Relaxed structures from a DFT study of interstitial Hf in Si (Fd-3m)

They can include metastable forms and reference structures, such as a clean host or a free molecule. Learned potentials proposed many of the starting structures, and made any amorphous part.

A periodic cell (HfSi256, charge +2), relaxed in r2SCAN:
257
Lattice="-10.8885 10.8885 10.8885 10.8885 -10.8885 10.8885 10.8885 10.8885 -10.8885" pbc="T T T"
Si 10.868 8.144 -8.146
Si 9.509 6.792 -6.787
Si 6.791 9.51 -6.788
Si 13.685 8.074 -5.351
Si 8.156 8.156 -5.434
Si 10.869 10.869 -5.421
Si 8.073 13.686 -5.352
Si 9.521 4.077 -4.079
Si 6.795 6.796 -4.074
Si 9.51 9.51 -4.07
Si 12.226 6.771 -4.048
Si 6.77 12.226 -4.049
Si 5.451 2.727 -2.729
Si 10.89 2.721 -2.721
Si 8.166 5.442 -2.72
Si 13.615 5.426 -2.704
Si 5.441 8.167 -2.72
Si 10.889 8.165 -2.705
Si 2.72 10.89 -2.721
Si 8.165 10.889 -2.705
Si 5.426 13.616 -2.704
Si 9.529 1.361 -1.362
Si 14.97 1.365 -1.361
Si 6.807 4.081 -1.359
Si 12.246 4.074 -1.351
Si 4.08 6.808 -1.359
Si 9.521 6.801 -1.355
Si 1.36 9.529 -1.362
Si 6.801 9.522 -1.355
Si 4.073 12.247 -1.351
Si 1.365 14.971 -1.361
Si 2.776 2.776 -0.054
Si 10.889 0.002 0
Si 16.324 -0.001 0.004
Si 8.171 2.723 -0.001
Si 13.609 2.716 0.006
Si 10.89 5.444 0.002
Si 5.451 5.452 -0.005
Si 2.723 8.172 -0.001
Si 8.165 8.165 0.004
Si 0.002 10.889 0
Si 5.443 10.89 0.002
Si 10.885 10.886 0.006
Si 2.716 13.61 0.006
Si -0.002 16.324 0.004
Si 1.43 1.432 1.292
Si 9.531 -1.36 1.36
Si 14.962 -1.36 1.361
Si 6.815 1.361 1.361
Si 12.247 1.358 1.364
Si 17.697 1.364 1.358
Si 4.101 4.101 1.378
Si 9.529 4.084 1.361
Si 14.97 4.084 1.357
Si 1.361 6.816 1.361
Si 6.806 6.807 1.366
Si 12.249 6.804 1.362
Si -1.36 9.532 1.36
Si 4.084 9.529 1.361
Si 9.525 9.526 1.364
Si 1.358 12.248 1.364
Si 6.804 12.25 1.361
Si -1.361 14.963 1.361
Si 4.083 14.971 1.357
Si 1.363 17.698 1.359
Si 10.889 -2.721 2.72
Si 16.315 -2.723 2.722
Hf 0.006 0.006 2.715
Si 8.173 0 2.722
Si 13.604 -0.002 2.725
Si 19.031 -0.02 2.741
Si 5.467 2.734 2.721
Si 10.889 2.722 2.72
Si 16.324 2.718 2.723
Si 8.173 5.449 2.721
Si 13.611 5.443 2.721
Si 2.733 5.468 2.721
Si 0 8.174 2.722
Si 5.448 8.173 2.721
Si 10.89 8.167 2.721
Si 2.721 10.889 2.72
Si 8.167 10.891 2.721
Si -0.003 13.605 2.725
Si 5.442 13.611 2.721
Si -2.723 16.316 2.722
Si 2.717 16.324 2.723
Si 2.868 -0.029 2.752
Si -0.029 2.869 2.751
Si 9.529 -4.08 4.079
Si 14.965 -4.087 4.089
Si 6.814 -1.36 4.082
Si 12.246 -1.363 4.085
Si 4.124 1.393 4.112
Si 9.531 1.363 4.082
Si 14.962 1.361 4.082
Si 1.392 4.125 4.112
Si 6.818 4.093 4.088
Si 12.249 4.081 4.078
Si -1.361 6.814 4.082
Si 4.092 6.819 4.088
Si 9.531 6.808 4.082
Si -4.081 9.529 4.079
Si 1.362 9.532 4.082
Si 6.808 9.532 4.082
Si -1.364 12.247 4.085
Si 4.08 12.25 4.078
Si -4.088 14.966 4.089
Si 1.36 14.963 4.082
Si 1.547 -1.428 4.151
Si -1.429 1.547 4.15
Si 10.889 -5.44 5.437
Si 16.33 -5.446 5.444
Si 8.171 -2.721 5.444
Si 13.606 -2.723 5.446
Si 10.889 0.003 5.443
Si 16.316 0.001 5.445
Si 8.171 2.721 5.444
Si 13.606 2.723 5.445
Si 5.446 5.446 5.442
Si 10.888 5.44 5.436
Si -2.722 8.172 5.444
Si 2.72 8.171 5.444
Si 8.166 8.167 5.439
Si 0.002 10.889 5.443
Si 5.439 10.889 5.436
Si -2.724 13.607 5.446
Si 2.723 13.606 5.445
Si 0 16.316 5.445
Si 5.466 0.003 5.453
Si 2.73 2.731 5.451
Si 0.002 5.467 5.453
Si 6.808 -4.08 6.803
Si 12.244 -4.082 6.804
Si 9.529 -1.357 6.803
Si 14.965 -1.366 6.809
Si 4.107 -1.342 6.828
Si 1.363 1.364 6.802
Si 6.818 1.365 6.816
Si 12.249 1.361 6.806
Si -1.343 4.107 6.828
Si 4.09 4.091 6.813
Si 9.534 4.079 6.8
Si 14.968 4.081 6.804
Si -4.081 6.809 6.803
Si 1.364 6.819 6.816
Si 6.807 6.808 6.802
Si 12.253 6.795 6.792
Si -1.357 9.529 6.803
Si 4.078 9.534 6.801
Si 9.528 9.528 6.796
Si -4.082 12.245 6.804
Si 1.361 12.249 6.806
Si 6.794 12.253 6.792
Si 4.081 14.969 6.804
Si 10.89 8.158 8.144
Si 8.158 10.891 8.144
Si 8.168 -5.442 8.164
Si 13.615 -5.437 8.159
Si 5.456 -2.727 8.178
Si 10.889 -2.715 8.162
Si 2.717 -0.001 8.175
Si 8.174 0.001 8.171
Si -0.002 2.718 8.175
Si 5.446 2.721 8.167
Si 10.889 2.723 8.168
Si 2.721 5.447 8.167
Si 8.161 5.432 8.154
Si 13.609 5.443 8.164
Si -2.728 5.456 8.178
Si -5.443 8.169 8.164
Si 0 8.175 8.171
Si 5.432 8.162 8.155
Si -2.716 10.89 8.162
Si 2.722 10.89 8.168
Si 5.443 13.61 8.164
Si 6.798 -6.798 9.52
Si 12.232 -6.787 9.509
Si 4.081 -4.081 9.531
Si 9.522 -4.069 9.518
Si 1.36 -1.36 9.536
Si 6.81 -1.354 9.532
Si -1.361 1.361 9.536
Si 4.083 1.365 9.528
Si 9.532 1.362 9.53
Si -4.082 4.081 9.53
Si 1.365 4.084 9.528
Si 6.806 4.08 9.529
Si -6.799 6.798 9.52
Si -1.355 6.81 9.532
Si 4.08 6.807 9.53
Si 9.545 6.782 9.503
Si -4.07 9.523 9.518
Si 1.361 9.533 9.53
Si 6.782 9.546 9.504
Si -6.788 12.233 9.509
Si 10.858 10.859 10.741
Si 8.073 8.073 10.814
Si 8.159 -8.157 10.88
Si 5.443 -5.442 10.89
Si 10.889 -5.421 10.877
Si 2.723 -2.723 10.893
Si 8.167 -2.717 10.89
Si 5.442 0.001 10.888
Si -2.723 2.723 10.893
Si 2.716 2.716 10.889
Si 8.165 2.718 10.888
Si -5.443 5.443 10.889
Si 0 5.443 10.888
Si 5.426 5.426 10.883
Si -8.158 8.159 10.88
Si -2.718 8.167 10.89
Si 2.717 8.166 10.888
Si -5.422 10.889 10.877
Si 9.46 9.46 12.062
Si 9.498 -6.764 12.218
Si 6.794 -4.069 12.246
Si 4.08 -1.356 12.249
Si 6.804 1.361 12.249
Si -1.357 4.081 12.249
Si -4.07 6.795 12.246
Si 1.36 6.804 12.249
Si -6.765 9.499 12.218
Si 1.358 1.359 12.252
Si 4.073 4.074 12.253
Si 6.77 6.771 12.273
Si 8.158 -5.422 13.608
Si 5.439 -2.714 13.61
Si 2.721 0.002 13.61
Si 8.167 0.001 13.608
Si 0.002 2.722 13.61
Si 5.443 2.721 13.609
Si -2.715 5.44 13.61
Si 2.72 5.444 13.609
Si -5.423 8.158 13.608
Si 6.782 -6.781 14.953
Si 4.078 -4.078 14.965
Si 1.362 -1.36 14.968
Si -1.36 1.362 14.968
Si 4.084 1.361 14.97
Si -4.079 4.079 14.965
Si 1.36 4.084 14.97
Si -6.782 6.782 14.953
Si 5.432 -5.432 16.338
Si 2.72 -2.721 16.328
Si 0 0 16.326
Si 5.448 0.001 16.326
Si -2.722 2.72 16.328
Si 2.723 2.723 16.327
Si -5.433 5.432 16.338
Si 4.092 -1.365 17.68
Si 1.361 1.361 17.683
Si -1.366 4.093 17.68
Si 4.08 4.081 17.692
Si 2.733 0.001 19.032
Si 0 2.734 19.032
Si 1.392 -1.39 20.375
Si -1.39 1.393 20.375

A periodic cell (HfSi256, charge +2), relaxed in HSE06:
257
Lattice="-10.8781 10.8781 10.8781 10.8781 -10.8781 10.8781 10.8781 10.8781 -10.8781" pbc="T T T"
Si 10.858 8.138 -8.138
Si 8.138 10.858 -8.138
Si 9.5 6.785 -6.78
Si 6.785 9.5 -6.781
Si 8.149 8.149 -5.429
Si 10.858 10.858 -5.419
Si 13.674 8.06 -5.341
Si 8.06 13.674 -5.341
Si 6.79 6.79 -4.07
Si 9.5 9.5 -4.065
Si 12.213 6.761 -4.042
Si 6.761 12.214 -4.042
Si 10.879 2.718 -2.719
Si 8.158 5.437 -2.717
Si 13.603 5.419 -2.7
Si 5.437 8.159 -2.717
Si 10.878 8.158 -2.703
Si 2.717 10.88 -2.719
Si 8.157 10.878 -2.703
Si 5.419 13.603 -2.7
Si 9.52 1.359 -1.361
Si 14.956 1.363 -1.359
Si 6.801 4.077 -1.357
Si 4.077 6.801 -1.357
Si 9.512 6.795 -1.354
Si 1.359 9.52 -1.361
Si 6.794 9.513 -1.354
Si 1.363 14.957 -1.359
Si 12.235 4.068 -1.349
Si 4.068 12.235 -1.349
Si 2.777 2.777 -0.058
Si 10.878 0.002 0
Si 16.309 -0.002 0.005
Si 8.164 2.721 -0.001
Si 13.597 2.713 0.007
Si 5.446 5.447 -0.005
Si 10.879 5.438 0.002
Si 2.72 8.164 -0.001
Si 8.157 8.157 0.004
Si 0.002 10.878 0
Si 5.438 10.88 0.002
Si 10.875 10.875 0.006
Si 2.712 13.597 0.007
Si -0.002 16.309 0.005
Si 1.432 1.432 1.287
Si 9.522 -1.359 1.359
Si 14.948 -1.359 1.36
Si 6.809 1.36 1.36
Si 12.235 1.357 1.363
Si 17.68 1.361 1.358
Si 4.098 4.098 1.377
Si 9.52 4.08 1.36
Si 14.956 4.079 1.356
Si 1.359 6.81 1.36
Si 6.8 6.8 1.365
Si 12.238 6.797 1.361
Si -1.359 9.522 1.359
Si 4.08 9.52 1.36
Si 9.516 9.516 1.363
Si 1.356 12.236 1.363
Si 6.797 12.238 1.361
Si -1.36 14.948 1.36
Si 4.079 14.957 1.356
Si 1.361 17.68 1.358
Si 10.878 -2.719 2.717
Si 16.3 -2.721 2.719
Hf 0.01 0.01 2.709
Si 8.165 0 2.72
Si 13.591 -0.003 2.722
Si 5.462 2.731 2.719
Si 10.878 2.719 2.718
Si 16.309 2.715 2.721
Si 8.165 5.443 2.719
Si 13.598 5.437 2.719
Si 2.731 5.463 2.719
Si 0 8.166 2.72
Si 5.443 8.165 2.719
Si 10.88 8.159 2.719
Si -2.719 10.879 2.717
Si 2.719 10.878 2.718
Si 8.159 10.88 2.719
Si -0.003 13.591 2.722
Si 5.437 13.598 2.719
Si -2.721 16.3 2.719
Si 2.714 16.309 2.721
Si 2.87 -0.032 2.752
Si -0.032 2.871 2.752
Si 9.519 -4.077 4.075
Si 14.951 -4.084 4.085
Si 1.552 -1.43 4.149
Si 6.807 -1.359 4.079
Si 12.235 -1.362 4.081
Si 4.121 1.393 4.11
Si 9.522 1.361 4.078
Si 14.948 1.359 4.079
Si -1.43 1.552 4.149
Si 1.393 4.122 4.11
Si 6.812 4.089 4.084
Si 12.238 4.077 4.075
Si -1.36 6.808 4.079
Si 4.088 6.813 4.084
Si 9.522 6.801 4.078
Si -4.077 9.52 4.075
Si 1.36 9.522 4.078
Si 6.801 9.522 4.078
Si -1.362 12.235 4.081
Si 4.076 12.238 4.075
Si 1.359 14.948 4.079
Si -4.084 14.951 4.085
Si 8.163 -2.72 5.439
Si 13.593 -2.721 5.44
Si 5.461 0.001 5.447
Si 10.878 0.002 5.438
Si 16.3 0 5.44
Si 2.727 2.727 5.447
Si 8.163 2.717 5.438
Si 13.592 2.72 5.44
Si 5.44 5.441 5.437
Si 10.878 5.434 5.431
Si 0.001 5.461 5.448
Si -2.72 8.163 5.439
Si 2.717 8.163 5.438
Si 8.158 8.158 5.434
Si 13.595 8.159 5.435
Si 0.002 10.879 5.438
Si 5.434 10.878 5.431
Si -2.721 13.593 5.44
Si 2.72 13.593 5.44
Si 8.159 13.595 5.435
Si 0 16.3 5.44
Si 6.801 -4.078 6.797
Si 12.233 -4.078 6.797
Si 9.519 -1.356 6.796
Si 14.951 -1.366 6.803
Si 4.103 -1.342 6.823
Si 1.361 1.361 6.795
Si 6.812 1.362 6.81
Si 12.237 1.36 6.8
Si -1.343 4.103 6.823
Si 4.086 4.086 6.807
Si 9.524 4.074 6.794
Si 14.954 4.077 6.798
Si -4.078 6.802 6.797
Si 1.362 6.812 6.81
Si 6.8 6.801 6.796
Si 12.24 6.788 6.786
Si -1.356 9.52 6.796
Si 4.074 9.524 6.794
Si 9.519 9.519 6.79
Si -4.078 12.233 6.797
Si 1.36 12.237 6.8
Si 6.788 12.241 6.786
Si -1.366 14.951 6.803
Si 4.077 14.954 6.798
Si 8.153 5.426 8.146
Si 5.426 8.153 8.147
Si 10.879 8.15 8.137
Si 8.15 10.88 8.137
Si 8.16 -5.438 8.157
Si 13.602 -5.431 8.151
Si 5.451 -2.725 8.171
Si 10.879 -2.713 8.154
Si 2.714 -0.002 8.167
Si 8.166 0 8.164
Si -0.002 2.715 8.167
Si 5.441 2.718 8.16
Si 10.878 2.72 8.161
Si 2.718 5.441 8.16
Si 13.596 5.438 8.157
Si -2.725 5.451 8.171
Si -5.438 8.161 8.157
Si -0.001 8.166 8.164
Si -2.713 10.879 8.154
Si 2.72 10.879 8.161
Si -5.432 13.602 8.151
Si 5.438 13.596 8.157
Si 6.791 -6.792 9.512
Si 12.22 -6.78 9.499
Si 4.077 -4.078 9.522
Si 9.513 -4.065 9.509
Si 1.359 -1.359 9.528
Si 6.804 -1.354 9.524
Si -1.36 1.359 9.528
Si 4.079 1.363 9.519
Si 9.523 1.36 9.521
Si -4.078 4.077 9.522
Si 1.363 4.079 9.519
Si 6.8 4.076 9.52
Si -6.793 6.791 9.512
Si -1.354 6.804 9.524
Si 4.075 6.8 9.52
Si 9.536 6.775 9.494
Si -4.066 9.513 9.509
Si 1.36 9.523 9.521
Si 6.774 9.536 9.494
Si -6.78 12.221 9.499
Si 10.846 10.846 10.727
Si 8.06 8.06 10.802
Si 8.15 -8.151 10.871
Si 5.438 -5.437 10.88
Si 10.879 -5.415 10.866
Si 2.72 -2.721 10.883
Si 8.159 -2.715 10.881
Si 5.437 0 10.878
Si -2.721 2.72 10.883
Si 2.712 2.713 10.879
Si 8.157 2.715 10.877
Si -5.437 5.438 10.88
Si 0 5.437 10.878
Si 5.419 5.419 10.873
Si -8.152 8.15 10.871
Si -2.716 8.159 10.881
Si 2.714 8.157 10.877
Si -5.416 10.879 10.866
Si 9.448 9.448 12.046
Si 9.488 -6.756 12.204
Si 6.788 -4.066 12.235
Si 4.076 -1.355 12.238
Si 1.356 1.357 12.24
Si 6.797 1.359 12.238
Si -1.356 4.077 12.238
Si 4.068 4.068 12.241
Si -4.067 6.788 12.235
Si 1.359 6.797 12.238
Si -6.757 9.488 12.204
Si 6.761 6.761 12.262
Si 8.15 -5.417 13.596
Si 5.434 -2.712 13.598
Si 2.719 0.002 13.597
Si 0.002 2.719 13.597
Si 5.438 2.718 13.596
Si -2.712 5.434 13.598
Si 2.717 5.438 13.596
Si -5.418 8.15 13.596
Si 6.774 -6.775 14.94
Si -6.775 6.775 14.94
Si 4.074 -4.074 14.952
Si 1.36 -1.359 14.954
Si -1.359 1.361 14.954
Si 4.08 1.359 14.956
Si -4.075 4.074 14.952
Si 1.359 4.08 14.956
Si 5.426 -5.427 16.322
Si 0 0 16.31
Si 5.443 0.001 16.31
Si 2.72 2.721 16.312
Si -5.427 5.426 16.322
Si 0.001 5.443 16.31
Si 5.437 5.437 16.317
Si 4.088 -1.365 17.663
Si 1.359 1.36 17.666
Si -1.365 4.089 17.663
Si 4.077 4.077 17.675
Si 2.731 0.001 19.013
Si 0.001 2.731 19.013
Si 1.393 -1.39 20.354
Si -1.39 1.393 20.354

A periodic cell (HfSi256, charge +2, net moment 2 μB), relaxed in HSE06:
257
Lattice="-10.8781 10.8781 10.8781 10.8781 -10.8781 10.8781 10.8781 10.8781 -10.8781" pbc="T T T"
Si 9.503 6.784 -6.781
Si 8.15 8.153 -5.432
Si 9.514 4.073 -4.074
Si 6.791 6.793 -4.072
Si 9.503 9.501 -4.064
Si 6.773 12.219 -4.053
Si 12.219 6.765 -4.045
Si 10.878 2.717 -2.718
Si 8.159 5.438 -2.718
Si 13.603 5.42 -2.7
Si 5.437 8.16 -2.718
Si 10.879 8.157 -2.703
Si 8.158 10.879 -2.705
Si 5.426 13.603 -2.707
Si 9.518 1.358 -1.359
Si 6.801 4.078 -1.358
Si 4.077 6.802 -1.358
Si 9.514 6.794 -1.353
Si 1.356 9.52 -1.358
Si 6.795 9.514 -1.354
Si 4.074 12.234 -1.354
Si 1.364 14.952 -1.362
Si 12.232 4.07 -1.35
Si 2.8 2.79 -0.07
Si 5.453 0.001 0
Si 10.877 0.001 0.001
Si 8.162 2.721 -0.001
Si 13.594 2.715 0.006
Si 10.878 5.438 0.004
Si 5.451 5.452 -0.004
Si 2.72 8.164 -0.001
Si 8.161 8.16 0.004
Si -0.001 10.879 0.001
Si 5.438 10.879 0.002
Si 2.717 13.595 0.003
Si -0.001 16.303 0
Si 1.408 1.471 1.249
Si 17.642 1.388 1.333
Si 1.377 17.662 1.346
Si 9.52 -1.359 1.36
Si 14.947 -1.359 1.36
Si 6.808 1.36 1.361
Si 12.234 1.358 1.362
Si 4.104 4.105 1.38
Si 9.518 4.079 1.362
Si 14.946 4.088 1.357
Si 1.358 6.809 1.36
Si 6.803 6.804 1.364
Si 12.233 6.801 1.361
Si -1.358 9.522 1.362
Si 4.079 9.52 1.361
Si 9.517 9.519 1.363
Si 1.358 12.236 1.36
Si 6.798 12.237 1.361
Si -1.36 14.948 1.36
Si 4.084 14.951 1.356
Si 5.454 -2.721 2.721
Si 10.878 -2.718 2.719
Hf 0.006 -0.006 2.727
Si 2.776 -0.025 2.745
Si 8.164 0 2.72
Si 13.59 -0.001 2.722
Si 18.921 0.002 2.719
Si 5.453 2.72 2.719
Si 10.877 2.72 2.719
Si 16.297 2.728 2.72
Si -0.002 2.836 2.719
Si 8.159 5.439 2.72
Si 13.591 5.443 2.721
Si 2.725 5.46 2.72
Si 0.001 8.166 2.722
Si 5.441 8.164 2.719
Si 10.876 8.16 2.72
Si -2.72 10.879 2.719
Si 2.718 10.878 2.718
Si 8.158 10.879 2.72
Si -0.001 13.591 2.72
Si 5.44 13.595 2.72
Si -2.72 16.303 2.719
Si 2.721 16.302 2.721
Si 0.024 18.98 2.745
Si 9.519 -4.077 4.076
Si 6.808 -1.359 4.079
Si 12.234 -1.361 4.081
Si 17.644 -1.384 4.105
Si 4.094 1.375 4.097
Si 9.52 1.36 4.079
Si 14.947 1.36 4.079
Si -1.472 1.472 4.129
Si 1.384 4.112 4.105
Si 6.804 4.082 4.085
Si 12.236 4.079 4.077
Si -1.361 6.809 4.079
Si 4.086 6.81 4.084
Si 9.518 6.799 4.078
Si -4.079 9.52 4.077
Si 1.36 9.522 4.081
Si 6.799 9.521 4.078
Si -1.361 12.236 4.079
Si 4.077 12.237 4.076
Si 1.359 14.948 4.079
Si -4.083 14.952 4.085
Si 1.487 -1.487 4.208
Si 10.878 -5.435 5.434
Si 16.315 -5.44 5.438
Si 8.163 -2.72 5.44
Si 13.593 -2.719 5.439
Si 5.454 -0.001 5.442
Si 10.878 0.002 5.439
Si 16.296 0.001 5.446
Si 2.725 2.728 5.446
Si 8.161 2.717 5.438
Si 13.592 2.721 5.44
Si 5.44 5.441 5.438
Si 10.876 5.436 5.434
Si -0.001 5.46 5.446
Si -2.721 8.164 5.44
Si 2.719 8.163 5.439
Si 8.157 8.158 5.434
Si -5.437 10.88 5.434
Si -0.002 10.878 5.439
Si 5.435 10.878 5.433
Si -2.717 13.595 5.438
Si 2.719 13.593 5.44
Si 0.001 16.302 5.442
Si 2.825 -2.825 5.546
Si 0.024 -0.025 5.497
Si -2.791 2.791 5.521
Si 9.515 -6.79 6.788
Si 6.803 -4.077 6.798
Si 12.232 -4.076 6.796
Si 9.519 -1.356 6.797
Si 14.946 -1.364 6.807
Si 4.113 -1.341 6.833
Si 1.377 1.375 6.815
Si 6.805 1.364 6.804
Si 12.236 1.36 6.8
Si -1.341 4.105 6.825
Si 4.085 4.087 6.806
Si 9.522 4.074 6.794
Si 14.954 4.078 6.798
Si -4.078 6.802 6.798
Si 1.363 6.81 6.807
Si 6.8 6.801 6.796
Si 12.241 6.792 6.789
Si -1.36 9.52 6.8
Si 4.075 9.524 6.796
Si 9.517 9.519 6.789
Si -4.075 12.234 6.794
Si 1.355 12.237 6.797
Si 6.79 12.241 6.788
Si 4.077 14.953 6.798
Si 13.602 -5.429 8.15
Si 8.153 5.427 8.147
Si 5.429 8.154 8.15
Si 10.877 8.153 8.139
Si 8.15 10.878 8.139
Si -5.428 13.603 8.147
Si 8.161 -5.436 8.157
Si 5.457 -2.725 8.178
Si 10.878 -2.713 8.156
Si 2.721 -0.001 8.175
Si 8.161 0 8.161
Si 13.592 0.002 8.162
Si -0.001 2.72 8.174
Si 5.439 2.719 8.16
Si 10.877 2.718 8.159
Si 2.718 5.441 8.16
Si 13.596 5.438 8.157
Si -2.725 5.452 8.171
Si -5.439 8.16 8.157
Si -0.002 8.164 8.162
Si -2.719 10.879 8.159
Si 2.713 10.878 8.155
Si 5.436 13.595 8.157
Si 6.788 -6.788 9.509
Si 12.221 -6.778 9.499
Si 4.077 -4.077 9.523
Si 9.515 -4.068 9.511
Si 1.359 -1.359 9.529
Si 6.808 -1.354 9.529
Si -1.36 1.36 9.529
Si 4.084 1.364 9.525
Si 9.519 1.36 9.519
Si -4.079 4.078 9.522
Si 1.364 4.083 9.524
Si 6.8 4.077 9.52
Si -6.793 6.793 9.512
Si -1.356 6.804 9.524
Si 4.076 6.801 9.521
Si 9.537 6.774 9.494
Si -4.074 9.514 9.516
Si 1.358 9.522 9.52
Si 6.778 9.535 9.499
Si -6.774 12.219 9.494
Si 4.068 12.241 9.511
Si 8.087 8.078 10.808
Si 8.146 -8.146 10.867
Si 5.436 -5.436 10.881
Si 10.878 -5.419 10.871
Si 2.719 -2.72 10.884
Si 8.163 -2.716 10.884
Si -0.001 0 10.885
Si 5.44 0 10.882
Si -2.721 2.721 10.883
Si 2.718 2.717 10.882
Si 8.157 2.715 10.877
Si -5.439 5.438 10.879
Si -0.001 5.44 10.88
Si 5.426 5.427 10.874
Si -8.153 8.153 10.871
Si -2.717 8.16 10.882
Si 2.714 8.158 10.877
Si 5.419 10.878 10.871
Si 9.407 9.47 12.127
Si 9.49 -6.765 12.211
Si 6.79 -4.068 12.235
Si 4.077 -1.356 12.239
Si 1.358 1.361 12.241
Si 6.798 1.36 12.24
Si -1.359 4.079 12.239
Si 4.074 4.074 12.243
Si -4.074 6.794 12.235
Si 1.358 6.799 12.239
Si -6.784 9.501 12.224
Si 6.773 6.774 12.258
Si 8.15 -5.419 13.598
Si 5.435 -2.713 13.599
Si 2.718 0.002 13.598
Si -0.001 2.72 13.598
Si 5.438 2.718 13.598
Si -2.717 5.438 13.598
Si 2.714 5.436 13.597
Si 5.418 8.153 13.598
Si 6.778 -6.778 14.942
Si -6.765 6.765 14.94
Si 4.075 -4.076 14.953
Si 1.36 -1.361 14.955
Si -1.358 1.358 14.954
Si 4.079 1.36 14.957
Si -4.07 4.07 14.953
Si 1.356 4.079 14.956
Si 4.068 6.792 14.962
Si 5.429 -5.429 16.322
Si 2.719 -2.719 16.314
Si 0.001 -0.001 16.311
Si -2.715 2.715 16.315
Si 2.72 2.721 16.313
Si -5.421 5.42 16.324
Si 4.086 -1.363 17.667
Si 1.359 1.36 17.668
Si 4.077 4.078 17.675
Si 2.725 0.001 19.017
Si 0 2.728 19.018
Si 1.384 -1.384 20.364
Si -1.388 1.388 20.363
Si -0.002 0.002 21.641
